Relaxed structures: F-43m ZnTe(110) on P21/c NdSe2(100)

4 cells of ZnTe(110) on 3 of NdSe2(100), with [1-10] along [001]; the film is strained by +3.1% and −2.4% in the plane and −0.7% along its normal. The learned potential PET-MAD placed the film on the substrate, for up to three pairs of terminations. DFT then relaxed up to 6 Å on each side of the interface, with the rest of the substrate held and the rest of the film rigid, and the same atoms of each slab alone.

The interface (36 Nd, 72 Se, 36 Te and 36 Zn atoms), relaxed in r2SCAN+rVV10:
180
Lattice="0 8.4023 0 -12.5524 0 0 0 0 57.6" pbc="T T F"
Se -11.547 3.106 7.234
Se -7.363 3.106 7.234
Se -3.179 3.106 7.234
Se -11.464 7.308 7.236
Se -7.28 7.308 7.236
Se -3.096 7.308 7.236
Nd -9.54 1.033 8.109
Nd -5.356 1.033 8.109
Nd -1.172 1.033 8.109
Nd -9.287 5.233 8.111
Nd -5.103 5.233 8.111
Nd -0.919 5.233 8.111
Se -11.79 0.947 10.448
Se -7.606 0.947 10.448
Se -3.422 0.947 10.448
Se -11.222 5.15 10.448
Se -7.038 5.15 10.448
Se -2.854 5.15 10.448
Se -9.696 3.174 10.479
Se -5.512 3.174 10.479
Se -1.328 3.174 10.479
Se -9.131 7.375 10.478
Se -4.947 7.375 10.478
Se -0.763 7.375 10.478
Nd -11.629 3.096 12.845
Nd -7.445 3.096 12.845
Nd -3.261 3.096 12.845
Nd -11.384 7.298 12.845
Nd -7.2 7.298 12.845
Nd -3.016 7.298 12.845
Se -9.443 1.014 13.638
Se -5.259 1.014 13.638
Se -1.075 1.014 13.638
Se -9.386 5.215 13.638
Se -5.202 5.215 13.638
Se -1.018 5.215 13.638
Se -11.535 3.115 15.877
Se -7.351 3.115 15.877
Se -3.167 3.115 15.877
Se -11.478 7.316 15.877
Se -7.294 7.316 15.877
Se -3.11 7.316 15.877
Nd -9.537 1.033 16.67
Nd -5.353 1.033 16.67
Nd -1.168 1.033 16.67
Nd -9.292 5.234 16.67
Nd -5.108 5.234 16.67
Nd -0.924 5.234 16.67
Se -11.796 0.962 18.982
Se -7.611 0.962 18.982
Se -3.427 0.962 18.982
Se -9.703 3.186 19.02
Se -5.519 3.186 19.02
Se -1.335 3.186 19.02
Se -11.217 5.163 18.982
Se -7.033 5.163 18.982
Se -2.849 5.163 18.982
Se -9.125 7.387 19.02
Se -4.941 7.387 19.02
Se -0.757 7.387 19.02
Nd -11.629 3.114 21.332
Nd -7.445 3.114 21.332
Nd -3.261 3.114 21.332
Nd -11.384 7.315 21.332
Nd -7.2 7.315 21.332
Nd -3.016 7.315 21.332
Se -9.443 1.032 22.125
Se -5.259 1.032 22.125
Se -1.075 1.032 22.125
Se -9.386 5.233 22.125
Se -5.202 5.233 22.125
Se -1.018 5.233 22.125
Se -11.535 3.133 24.364
Se -7.351 3.133 24.364
Se -3.167 3.133 24.364
Se -11.478 7.334 24.364
Se -7.294 7.334 24.364
Se -3.11 7.334 24.364
Nd -9.537 1.051 25.157
Nd -5.353 1.051 25.157
Nd -1.168 1.051 25.157
Nd -9.292 5.252 25.157
Nd -5.108 5.252 25.157
Nd -0.924 5.252 25.157
Se -7.614 0.952 27.372
Se -5.447 3.188 27.405
Se -7.054 5.154 27.362
Se -3.366 1.012 27.485
Se -2.81 5.176 27.524
Se -9.204 7.386 27.454
Se -4.866 7.419 27.467
Se -11.829 0.972 27.591
Se -9.775 3.21 27.554
Se -1.321 3.193 27.597
Se -11.262 5.21 27.561
Se -0.775 7.391 27.621
Nd -7.374 3.109 29.609
Nd -7.132 7.314 29.585
Nd -3.381 3.125 29.877
Nd -3.127 7.317 29.917
Nd -11.614 3.116 29.973
Nd -11.356 7.324 29.951
Se -5.33 5.221 30.544
Se -9.241 1.003 30.575
Se -5.402 1.056 30.553
Se -9.176 5.266 30.582
Se -1.094 1.03 30.872
Se -1.042 5.241 30.877
Zn -9.221 1.025 33.143
Te -3.692 3.135 33.102
Zn -9.196 5.242 33.142
Te -3.706 7.338 33.096
Zn -2.168 1.032 33.192
Te -10.729 3.139 33.167
Zn -2.164 5.24 33.19
Te -10.741 7.327 33.197
Te -7.212 1.031 34.92
Te -7.208 5.228 34.93
Zn -5.58 3.128 34.98
Zn -5.59 7.331 34.99
Te -0.869 1.033 35.431
Te -0.875 5.231 35.435
Zn -11.921 3.134 35.465
Zn -11.932 7.331 35.491
Zn -8.618 1.03 37.224
Zn -8.622 5.228 37.228
Te -4.163 3.127 37.268
Te -4.16 7.331 37.267
Zn -2.587 1.03 37.388
Te -10.2 3.128 37.396
Zn -2.592 5.227 37.392
Te -10.195 7.331 37.403
Te -7.192 1.029 39.456
Te -0.915 1.029 39.456
Zn -11.883 3.129 39.457
Zn -5.607 3.129 39.457
Te -7.192 5.23 39.456
Te -0.915 5.23 39.456
Zn -11.883 7.33 39.457
Zn -5.607 7.33 39.457
Zn -8.745 1.028 41.592
Zn -2.469 1.028 41.592
Te -10.33 3.13 41.592
Te -4.053 3.13 41.592
Zn -8.745 5.229 41.592
Zn -2.469 5.229 41.592
Te -10.33 7.331 41.592
Te -4.053 7.331 41.592
Te -7.192 1.029 43.727
Te -0.915 1.029 43.727
Zn -11.883 3.129 43.728
Zn -5.607 3.129 43.728
Te -7.192 5.23 43.727
Te -0.915 5.23 43.727
Zn -11.883 7.33 43.728
Zn -5.607 7.33 43.728
Zn -8.754 1.034 45.834
Zn -2.478 1.034 45.834
Zn -8.754 5.235 45.834
Zn -2.478 5.235 45.834
Te -10.343 3.136 45.873
Te -4.067 3.136 45.873
Te -10.343 7.337 45.873
Te -4.067 7.337 45.873
Te -7.179 1.041 47.964
Te -0.903 1.041 47.964
Te -7.179 5.242 47.964
Te -0.903 5.242 47.964
Zn -11.861 3.141 48.07
Zn -5.585 3.141 48.07
Zn -11.861 7.342 48.07
Zn -5.585 7.342 48.07
Zn -9.206 1.04 49.557
Zn -2.93 1.04 49.557
Zn -9.206 5.241 49.557
Zn -2.93 5.241 49.557
Te -10.474 3.141 50.299
Te -4.197 3.141 50.299
Te -10.474 7.343 50.299
Te -4.197 7.343 50.299

The strained slab of F-43m ZnTe(110) alone (36 Te and 36 Zn atoms), relaxed in r2SCAN+rVV10:
72
Lattice="0 8.4023 0 -12.5524 0 0 0 0 30.72" pbc="T T F"
Te -10.484 3.129 6.656
Te -4.207 3.128 6.654
Te -10.483 7.329 6.655
Te -4.207 7.33 6.653
Zn -9.219 1.028 7.396
Zn -2.943 1.027 7.396
Zn -9.218 5.228 7.397
Zn -2.942 5.228 7.396
Zn -11.872 3.129 8.885
Zn -5.595 3.128 8.883
Zn -11.87 7.329 8.885
Zn -5.594 7.33 8.883
Te -7.188 1.028 8.989
Te -0.911 1.028 8.989
Te -7.187 5.23 8.991
Te -0.912 5.23 8.988
Zn -8.762 1.022 11.118
Zn -2.485 1.021 11.118
Te -10.351 3.122 11.077
Te -4.074 3.123 11.077
Zn -8.763 5.223 11.119
Zn -2.485 5.223 11.118
Te -10.35 7.324 11.078
Te -4.074 7.324 11.076
Te -7.194 1.017 13.224
Te -0.918 1.017 13.224
Zn -11.886 3.117 13.225
Zn -5.61 3.117 13.225
Te -7.194 5.218 13.224
Te -0.918 5.218 13.224
Zn -11.886 7.318 13.225
Zn -5.61 7.318 13.225
Zn -8.748 1.016 15.36
Zn -2.471 1.016 15.36
Te -10.332 3.118 15.36
Te -4.056 3.118 15.36
Zn -8.748 5.217 15.36
Zn -2.471 5.217 15.36
Te -10.332 7.319 15.36
Te -4.056 7.319 15.36
Te -7.194 1.017 17.495
Te -0.918 1.017 17.495
Zn -11.886 3.117 17.496
Zn -5.61 3.117 17.496
Te -7.194 5.218 17.495
Te -0.918 5.218 17.495
Zn -11.886 7.318 17.496
Zn -5.61 7.318 17.496
Zn -8.757 1.022 19.602
Zn -2.481 1.022 19.602
Te -10.346 3.123 19.64
Te -4.07 3.123 19.64
Zn -8.757 5.223 19.602
Zn -2.481 5.223 19.602
Te -10.346 7.325 19.64
Te -4.07 7.325 19.64
Te -7.182 1.028 21.732
Te -0.906 1.028 21.732
Te -7.182 5.23 21.732
Te -0.906 5.23 21.732
Zn -11.864 3.129 21.837
Zn -5.588 3.129 21.837
Zn -11.864 7.33 21.837
Zn -5.588 7.33 21.837
Zn -9.209 1.028 23.325
Zn -2.932 1.028 23.325
Zn -9.209 5.229 23.325
Zn -2.932 5.229 23.325
Te -10.476 3.129 24.067
Te -4.2 3.129 24.067
Te -10.476 7.33 24.067
Te -4.2 7.33 24.067
